Relaxed structures from a DFT study of these cases:
- bulk polar (Pca21) ZrO2; stress-free
- bulk hcp Ru; stress-free
- a shorted capacitor of polar (Pca21) ZrO2 (111) between Ru(0001) electrodes; 6 cation planes thick, hcp Ru strained to fit the film, abrupt single-domain model

They can include metastable forms, forms that only their symmetry keeps from distorting, and reference structures, such as a clean host or a free molecule. Many lattices were held, and may come from another functional. Learned potentials proposed many of the starting structures, and made any amorphous part.

A periodic stack of film and electrode (47 O, 42 Ru and 24 Zr atoms), relaxed in r2SCAN+rVV10 with its third lattice vector free:
113
Lattice="-3.5037 6.2559 0 -7.3049 0 0 1.7487 1.4093 30.7134" pbc="T T T"
Zr -8.987 3.186 0.058
O -3.496 1.96 0.443
O -8.885 5.307 0.706
O -7.001 3.045 0.848
O -0.553 0.366 1.66
O -4.604 3.742 1.879
O -6.803 6.253 2.041
O -1.852 3.207 2.18
O -5.49 1.151 2.649
Zr -3.533 2.027 2.718
Zr -7.287 2.111 2.821
Zr -8.671 5.289 2.883
Zr -5.15 5.347 3.018
O -6.97 4.109 3.425
O -1.693 1.219 3.753
O -3.17 5.083 3.81
O -4.097 2.53 4.584
O -8.08 5.865 4.849
O -6.828 2.113 4.988
O -5.332 5.332 5.143
O -1.68 3.287 5.638
Zr -7.024 4.149 5.679
Zr -3.485 4.222 5.783
Zr -1.378 1.155 5.866
Zr -5.155 1.223 5.973
O -3.152 6.234 6.379
O -5.213 3.332 6.708
O -3.188 0.979 6.77
O -7.601 4.664 7.551
O -0.762 1.746 7.822
O -3.029 4.234 7.951
O -5.333 1.203 8.108
O -5.186 5.429 8.548
Zr -3.224 6.271 8.645
Zr -6.997 6.343 8.75
Zr -4.882 3.292 8.818
Zr -1.351 3.359 8.93
O -3.15 2.102 9.342
O -6.684 3.124 9.743
O -8.725 5.46 9.685
O -0.32 0.553 10.506
O -4.231 3.927 10.725
O -6.531 6.328 10.906
O -1.518 3.346 11.078
O -5.183 1.288 11.518
Zr -3.22 2.144 11.562
Zr -7.002 2.206 11.694
Zr -8.362 5.401 11.797
Zr -4.838 5.467 11.926
O -6.602 4.22 12.34
O -1.462 1.336 12.637
O -2.87 5.358 12.731
O -3.919 2.846 13.3
O -7.645 6.065 13.709
O -6.591 2.175 13.843
O -5.002 5.522 14.126
O -1.329 3.543 14.333
Zr -6.734 4.281 14.577
Zr -1.031 1.302 14.723
Zr -3.206 4.278 14.664
Zr -4.877 1.355 14.763
O -2.743 6.361 15.348
O -2.93 1.718 15.397
O -5.008 3.398 15.465
Ru -3.065 1.424 17.43
Ru -9.393 6.688 17.384
Ru -0.527 2.36 17.474
Ru -5.196 3.266 17.479
Ru -2.503 4.102 17.529
Ru -7.275 4.975 17.451
Ru -4.609 5.888 17.497
Ru -4.717 1.693 19.449
Ru -2.068 2.588 19.521
Ru -6.766 3.514 19.521
Ru -4.108 4.388 19.521
Ru -1.483 5.292 19.525
Ru -6.172 6.17 19.492
Ru -3.532 7.08 19.498
Ru -3.165 1.41 21.587
Ru -0.512 2.306 21.606
Ru -5.189 3.189 21.589
Ru -2.559 4.098 21.608
Ru -7.234 5 21.605
Ru -4.611 5.89 21.597
Ru -9.279 6.792 21.592
Ru -4.708 1.696 23.729
Ru -2.069 2.6 23.723
Ru -6.764 3.494 23.731
Ru -4.128 4.381 23.716
Ru -1.485 5.293 23.739
Ru -6.171 6.164 23.725
Ru -3.52 7.071 23.746
Ru -3.126 1.404 25.806
Ru -5.192 3.203 25.793
Ru -2.561 4.104 25.797
Ru -4.607 5.879 25.833
Ru -0.526 2.296 25.852
Ru -7.24 4.987 25.857
Ru -1.97 6.778 25.873
Ru -4.571 1.791 27.845
Ru -2.067 2.56 27.82
Ru -4.149 4.397 27.798
Ru -6.717 3.438 27.86
Ru -1.514 5.285 27.9
Ru -6.14 6.142 27.891
Ru -3.639 7.019 27.932
O -3.943 2.536 29.927
O 0.639 2.941 29.852
O -1.606 5.552 29.975
O -3.781 6.718 30.246
Zr -2.053 1.445 30.525
Zr -1.755 7.559 30.51
Zr -3.468 4.562 30.58
